Relaxed surfaces of ScSnPt2 (Fm-3m)

Miller indices refer to the conventional cell with roughly a = 6.5 Å. A slab's termination, or an adsorbate's site, needn't be the most stable one. Unless it was free, the lattice is the bulk crystal's, which may come from another functional.

A (110) slab (14 Pt, 7 Sc and 7 Sn atoms), relaxed in r2SCAN with the first 12 atoms held:
28
Lattice="4.6453 0 0 0 6.5694 0 0 0 28.8358" pbc="T T F"
Sc 0 0 12.095
Pt 2.323 1.642 12.095
Sn 0 3.285 12.095
Pt 2.323 4.927 12.095
Sn 2.323 0 14.418
Pt 0 1.642 14.418
Sc 2.323 3.285 14.418
Pt 0 4.927 14.418
Sc 0 0 16.741
Pt 2.323 1.642 16.741
Sn 0 3.285 16.741
Pt 2.323 4.927 16.741
Sn 0 3.285 7.336
Sc 0 0 7.472
Pt 2.323 1.611 7.642
Pt 2.323 4.958 7.642
Pt 0 1.676 9.743
Pt 0 4.894 9.743
Sn 2.323 0 9.815
Sc 2.323 3.285 9.767
Sn 2.323 0 19.021
Pt 0 1.676 19.093
Sc 2.323 3.285 19.069
Pt 0 4.894 19.093
Pt 2.323 1.611 21.194
Pt 2.323 4.958 21.194
Sc 0 0 21.364
Sn 0 3.285 21.5

A (111) slab (16 Pt, 8 Sc and 8 Sn atoms), relaxed in r2SCAN with the first 14 atoms held:
32
Lattice="4.6453 0 0 0 8.0458 0 0 0 30.0714" pbc="T T F"
Pt 0 0 12.191
Pt 2.323 4.023 12.191
Sc 0 2.682 13.139
Sc 2.323 6.705 13.139
Pt 2.323 1.341 14.087
Pt 0 5.364 14.087
Sn 0 0 15.036
Sn 2.323 4.023 15.036
Pt 0 2.682 15.984
Pt 2.323 6.705 15.984
Sc 2.323 1.341 16.932
Sc 0 5.364 16.932
Pt 0 0 17.88
Pt 2.323 4.023 17.88
Sn 0 2.735 7.591
Pt 2.323 1.564 8.61
Pt 0 5.259 8.677
Sc 0 7.994 9.171
Sc 2.323 4.104 9.321
Pt 2.323 6.806 10.108
Pt 0 2.471 10.417
Sn 2.323 1.292 11.28
Sn 0 5.367 11.297
Sn 0 2.731 18.791
Sn 2.323 6.701 18.775
Pt 2.323 1.552 19.655
Pt 0 5.263 19.964
Sc 0 7.964 20.75
Sc 2.323 4.075 20.9
Pt 2.323 6.81 21.395
Pt 0 2.459 21.462
Sn 2.323 1.288 22.48

A (331) slab (28 Pt, 14 Sc and 14 Sn atoms), relaxed in r2SCAN with the first 22 atoms held:
56
Lattice="9.2905 0 0 2.3226 10.1241 0 0 0 25.4499" pbc="T T F"
Pt 2.323 9.058 10.841
Pt 6.968 9.058 10.841
Sc 4.645 7.46 11.218
Sc 9.291 7.46 11.218
Pt 2.323 5.861 11.595
Pt 6.968 5.861 11.595
Sn 4.645 4.263 11.971
Sn 9.291 4.263 11.971
Pt 2.323 2.664 12.348
Pt 6.968 2.664 12.348
Sc 4.645 1.066 12.725
Sc 9.291 1.066 12.725
Pt 4.645 9.591 13.102
Pt 9.291 9.591 13.102
Sn 2.323 7.993 13.478
Sn 6.968 7.993 13.478
Pt 4.645 6.394 13.855
Pt 9.291 6.394 13.855
Sc 2.323 4.796 14.232
Sc 6.968 4.796 14.232
Pt 4.645 3.197 14.609
Pt 9.291 3.197 14.609
Sn 4.641 3.037 7.539
Pt 2.445 1.489 8.136
Pt 6.83 1.479 8.141
Sc 9.284 0.046 8.248
Sc 6.962 10.07 8.249
Pt 4.619 8.544 8.783
Pt 9.309 8.519 8.771
Sn 2.33 6.915 8.875
Sn 6.952 6.922 8.857
Pt 4.636 5.284 9.318
Pt 9.283 5.404 9.507
Sc 2.29 3.771 9.587
Sc 6.99 3.776 9.581
Pt 9.278 2.239 9.86
Pt 4.65 2.174 10.291
Sn 2.282 0.536 10.553
Sn 7.007 0.526 10.552
Sn 2.363 1.595 14.897
Sn 6.928 1.605 14.897
Pt 2.318 10.082 15.158
Pt 6.98 10.017 15.59
Pt 6.975 6.851 15.943
Sc 4.678 8.485 15.863
Sc 9.269 8.48 15.869
Pt 2.332 6.972 16.132
Sn 4.638 5.34 16.575
Sn 9.306 5.333 16.592
Pt 2.349 3.712 16.667
Pt 6.949 3.736 16.679
Sc 4.652 2.085 17.202
Sc 9.297 2.186 17.201
Pt 2.2 0.642 17.314
Pt 7.106 0.653 17.309
Sn 2.327 9.218 17.911

A (211) slab (16 Pt, 8 Sc and 8 Sn atoms), relaxed in r2SCAN with the first 16 atoms held:
32
Lattice="4.6453 0 0 0 11.3785 0 0 0 24.2868" pbc="T T F"
Pt 0 0.948 10.132
Sc 0 3.793 10.132
Pt 0 6.637 10.132
Sn 0 9.482 10.132
Sc 2.323 0 11.473
Pt 2.323 2.845 11.473
Sn 2.323 5.689 11.473
Pt 2.323 8.534 11.473
Sn 0 1.896 12.814
Pt 0 4.741 12.814
Sc 0 7.586 12.814
Pt 0 10.43 12.814
Pt 2.323 0.948 14.155
Sc 2.323 3.793 14.155
Pt 2.323 6.637 14.155
Sn 2.323 9.482 14.155
Sn 0 5.828 7.428
Sc 0 0.087 7.553
Pt 0 3.034 7.699
Pt 0 8.65 7.658
Sn 2.323 2.036 8.608
Pt 2.323 10.625 8.613
Sc 2.323 7.716 8.66
Pt 2.323 4.97 8.795
Pt 0 2.616 15.492
Sc 0 11.248 15.627
Sn 0 5.55 15.679
Pt 0 8.339 15.674
Pt 2.323 4.551 16.587
Pt 2.323 10.315 16.629
Sc 2.323 7.498 16.734
Sn 2.323 1.757 16.859
